Relaxed point defects in YSb3Se6 (P21/m)

Each is one defect in a periodic cell, named by the atoms that it adds and removes. Nearby atoms may have rearranged, and its site needn't be the most stable one. Unless it was free, the lattice is the bulk crystal's, which may come from another functional.

One interstitial H atom (HSb18Se36Y6, charge +1), loosely relaxed in r2SCAN+rVV10:
61
Lattice="11.8328 0 0.3566 0 11.8979 0 -2.7823 0 11.7378" pbc="T T T"
Y 2.093 1.006 0.392
Y 2.105 4.977 0.391
Y 2.103 8.941 0.399
Se 4.321 2.986 0.681
Se 4.322 6.952 0.695
Se 4.321 10.917 0.685
Se 11.056 1.003 1.629
Se 11.072 4.967 1.612
Se 11.069 8.94 1.616
Sb 6.441 1.011 2.004
Sb 6.479 4.981 2.102
Sb 6.485 8.937 2.104
Se 1.907 2.988 2.628
Se 1.935 6.951 2.627
Se 1.902 10.924 2.631
Se 8.151 2.97 2.679
Se 8.176 6.955 2.712
Se 8.148 10.944 2.686
Sb -0.576 10.852 3.447
Sb -0.568 3.02 3.451
Sb -0.495 6.938 3.569
Sb 2.625 0.996 5.004
Sb 2.854 4.962 5.036
Sb 2.86 8.942 5.043
H 7.534 1.078 5.156
Se 6.087 1.034 5.345
Se 6.059 4.977 5.33
Se 6.065 8.934 5.338
Se 0.056 0.995 5.352
Se 0.166 4.951 5.359
Se 0.167 8.936 5.356
Se 3.024 2.961 6.796
Se 8.872 3.007 6.794
Se 2.99 6.95 6.818
Se 8.88 6.958 6.772
Se 3.015 10.939 6.8
Se 8.899 10.922 6.782
Sb 6.178 6.954 7.086
Sb 6.226 3.102 7.214
Sb 6.288 10.808 7.228
Sb 9.562 5.014 8.617
Sb 9.584 8.913 8.628
Sb 9.585 1.029 8.663
Se 0.831 1.012 9.4
Se 0.813 4.988 9.408
Se 0.816 8.932 9.416
Se 7.109 1.002 9.488
Se 7.089 4.97 9.48
Se 7.095 8.952 9.456
Sb 2.506 3.004 9.992
Sb 2.513 6.955 10.015
Sb 2.503 10.918 9.993
Se -2.064 2.988 10.493
Se -2.114 6.966 10.492
Se -2.059 10.921 10.492
Se 4.681 1.017 11.364
Se 4.679 4.975 11.427
Se 4.688 8.946 11.429
Y 6.907 2.983 11.727
Y 6.91 10.93 11.729
Y 6.867 6.951 11.762

One interstitial H atom (HSb18Se36Y6, charge -1), loosely relaxed in r2SCAN+rVV10:
61
Lattice="11.8328 0 0.3566 0 11.8979 0 -2.7823 0 11.7378" pbc="T T T"
Y 2.159 0.998 0.33
Y 2.164 8.919 0.346
Y 2.164 4.962 0.354
Se 4.416 2.96 0.663
Se 4.414 6.932 0.677
Se 4.407 10.904 0.666
Se 11.146 1.003 1.602
Se 11.141 4.935 1.624
Se 11.157 8.93 1.617
Sb 6.576 0.962 2.059
Sb 6.569 4.957 2.075
Sb 6.572 8.905 2.13
Se 1.987 2.967 2.619
Se 1.998 6.932 2.59
Se 2.007 10.921 2.605
Se 8.234 2.959 2.702
Se 8.271 6.93 2.681
Se 8.267 10.896 2.698
Sb -0.504 2.987 3.432
Sb -0.439 6.967 3.541
Sb -0.441 10.846 3.563
Sb 2.846 1.056 4.881
Sb 3.126 8.854 4.917
Sb 2.89 4.969 4.988
Se 5.987 8.926 5.243
Se 0.226 0.998 5.324
Se 0.208 4.956 5.324
Se 6.083 4.985 5.269
Se 0.278 8.897 5.321
Se 6.088 0.998 5.399
Se 3.012 2.992 6.745
Se 8.896 3.002 6.725
Se 8.887 6.979 6.699
Se 2.892 10.869 6.677
Se 8.912 10.922 6.714
Se 3 6.944 6.766
Sb 6.199 7.047 6.997
Sb 6.191 3.054 7.06
Sb 5.495 11.39 7.465
H 4.572 0.823 8.152
Sb 9.627 0.925 8.414
Sb 9.564 9.019 8.442
Sb 9.617 4.991 8.598
Se 0.937 0.982 9.373
Se 0.949 4.961 9.388
Se 0.917 8.914 9.398
Se 7.248 0.988 9.481
Se 7.178 4.973 9.489
Se 7.178 8.92 9.507
Sb 2.619 2.966 9.985
Sb 2.633 6.95 10.013
Sb 2.605 10.886 10.003
Se -1.928 3.005 10.461
Se -1.945 6.917 10.497
Se -1.933 10.909 10.46
Se 4.793 0.99 11.401
Se 4.781 4.957 11.406
Se 4.779 8.923 11.426
Y 7.043 2.974 11.692
Y 7.019 6.949 11.698
Y 7.036 10.891 11.699

One interstitial H atom (HSb18Se36Y6, charge +1), relaxed in HSE06:
61
Lattice="11.8328 0 0.3566 0 11.8979 0 -2.7823 0 11.7378" pbc="T T T"
Y 2.096 1.008 0.386
Y 2.105 4.976 0.387
Y 2.105 8.943 0.392
Se 4.325 2.986 0.684
Se 4.322 6.95 0.694
Se 4.325 10.917 0.687
Se 11.072 1.003 1.625
Se 11.082 4.964 1.603
Se 11.082 8.944 1.608
Sb 6.484 1.013 1.99
Sb 6.525 4.982 2.079
Sb 6.528 8.939 2.079
Se 1.91 2.989 2.599
Se 1.927 6.951 2.597
Se 1.905 10.921 2.602
Se 8.159 2.972 2.67
Se 8.185 6.956 2.697
Se 8.156 10.944 2.675
Sb -0.534 3.018 3.407
Sb -0.54 10.851 3.406
Sb -0.471 6.934 3.527
Sb 2.606 0.998 5.002
Sb 2.832 4.963 5.04
Sb 2.835 8.939 5.044
H 7.545 1.072 5.159
Se 0.051 0.999 5.295
Se 0.179 4.957 5.297
Se 0.178 8.929 5.293
Se 6.096 1.029 5.394
Se 6.08 4.982 5.363
Se 6.083 8.933 5.368
Se 2.999 2.961 6.76
Se 8.866 3.009 6.85
Se 2.974 6.95 6.787
Se 8.865 6.962 6.837
Se 2.989 10.938 6.762
Se 8.887 10.925 6.838
Sb 6.199 6.957 7.084
Sb 6.26 3.115 7.214
Sb 6.304 10.794 7.227
Sb 9.556 1.032 8.71
Sb 9.536 5.018 8.661
Sb 9.553 8.918 8.672
Se 0.822 1.007 9.417
Se 0.807 4.984 9.429
Se 0.808 8.929 9.432
Se 7.108 1.003 9.51
Se 7.092 4.966 9.498
Se 7.095 8.956 9.478
Sb 2.466 2.996 10.015
Sb 2.474 6.953 10.033
Sb 2.464 10.914 10.016
Se -2.078 2.986 10.498
Se -2.131 6.968 10.498
Se -2.074 10.925 10.496
Se 4.677 1.013 11.363
Se 4.681 4.976 11.422
Se 4.689 8.948 11.423
Y 6.905 2.978 11.734
Y 6.908 10.932 11.736
Y 6.864 6.951 11.767

One interstitial H atom (HSb18Se36Y6, charge -1), loosely relaxed in HSE06:
61
Lattice="11.8328 0 0.3566 0 11.8979 0 -2.7823 0 11.7378" pbc="T T T"
Y 2.155 0.998 0.329
Y 2.162 8.921 0.346
Y 2.16 4.961 0.359
Se 4.411 2.955 0.666
Se 4.411 6.935 0.677
Se 4.407 10.905 0.661
Se 11.154 1.01 1.589
Se 11.15 4.931 1.627
Se 11.168 8.927 1.607
Sb 6.621 0.96 2.041
Sb 6.609 4.962 2.052
Sb 6.612 8.906 2.093
Se 1.983 2.964 2.603
Se 2.005 6.936 2.574
Se 2.013 10.921 2.572
Se 8.247 2.964 2.674
Se 8.281 6.933 2.658
Se 8.282 10.893 2.67
Sb -0.489 2.987 3.362
Sb -0.4 6.981 3.516
Sb -0.396 10.831 3.525
Sb 2.798 1.075 4.887
Sb 3.152 8.844 4.937
Sb 2.854 4.97 4.994
Se 0.224 0.985 5.265
Se 0.216 4.959 5.258
Se 6.096 4.984 5.293
Se 0.293 8.906 5.268
Se 5.974 8.878 5.258
Se 6.08 1.016 5.452
Se 2.889 10.88 6.648
Se 2.986 2.994 6.716
Se 2.985 6.942 6.74
Se 8.885 2.993 6.794
Se 8.877 6.983 6.764
Se 8.903 10.915 6.771
Sb 6.227 7.018 6.992
Sb 6.234 3.071 7.065
Sb 5.471 11.405 7.478
H 4.569 0.851 8.127
Sb 9.599 0.906 8.453
Sb 9.533 9.022 8.48
Sb 9.6 4.99 8.663
Se 0.926 0.978 9.397
Se 0.939 4.961 9.409
Se 0.91 8.913 9.415
Se 7.242 0.987 9.494
Se 7.185 4.974 9.522
Se 7.175 8.924 9.527
Sb 2.578 2.963 10.01
Sb 2.594 6.947 10.033
Sb 2.567 10.886 10.017
Se -1.93 3.012 10.464
Se -1.951 6.907 10.506
Se -1.939 10.913 10.467
Se 4.799 0.988 11.401
Se 4.784 4.957 11.403
Se 4.785 8.924 11.417
Y 7.05 2.975 11.692
Y 7.021 6.953 11.698
Y 7.043 10.888 11.695

One Sb vacancy (Sb17Se36Y6), relaxed in r2SCAN+rVV10:
59
Lattice="11.8328 0 0.3566 0 11.8979 0 -14.6151 11.8979 11.3812" pbc="T T T"
Se 7.522 1.327 0.227
Y 2.129 4.966 0.347
Y 2.151 0.98 0.403
Y 2.202 8.949 0.383
Se 4.289 3.006 0.705
Se 4.351 6.936 0.676
Se 4.333 10.947 0.763
Se -0.75 4.967 1.205
Se -0.672 8.914 1.22
Se -0.712 12.883 1.258
Sb 6.476 4.846 1.924
Se 7.922 2.528 2.247
Sb 6.681 8.943 2.206
Se 1.875 2.98 2.615
Se 8.236 6.784 2.627
Se 1.957 6.919 2.6
Se 1.925 10.882 2.63
Se 8.281 10.812 2.773
Sb -0.51 6.886 3.441
Sb -0.614 10.81 3.368
Sb -0.568 14.804 3.491
Se -5.75 12.877 4.823
Se -5.825 8.901 4.925
Se -5.787 16.834 4.875
Sb 2.759 8.921 5.001
Sb 2.756 12.866 4.966
Sb 2.795 16.84 5.013
Se 0.091 8.876 5.31
Se 0.097 12.879 5.313
Se 0.117 16.826 5.319
Se -2.98 6.947 6.373
Se -3.013 10.904 6.397
Se -3.014 14.84 6.393
Sb -5.699 10.937 6.636
Sb -5.732 14.823 6.613
Sb -5.652 6.916 6.693
Se 2.946 6.927 6.784
Se 2.918 10.91 6.77
Se 2.952 14.85 6.779
Sb -2.304 16.836 8.173
Sb -2.331 8.931 8.253
Sb -2.425 12.841 8.29
Se -10.947 16.876 9.013
Se -10.924 20.908 9.049
Se -11.055 12.899 9.06
Se -4.718 16.872 9.096
Se -4.762 20.83 9.142
Se -4.889 12.866 9.176
Sb -9.347 14.874 9.689
Sb -9.258 18.873 9.671
Sb -9.336 10.987 9.758
Se -2.077 10.905 10.506
Se -2.004 14.859 10.458
Se -1.989 18.868 10.455
Se -7.16 16.89 10.917
Se -7.144 20.856 11.08
Y -4.846 14.906 11.288
Y -4.914 18.848 11.324
Y -4.987 22.822 11.481
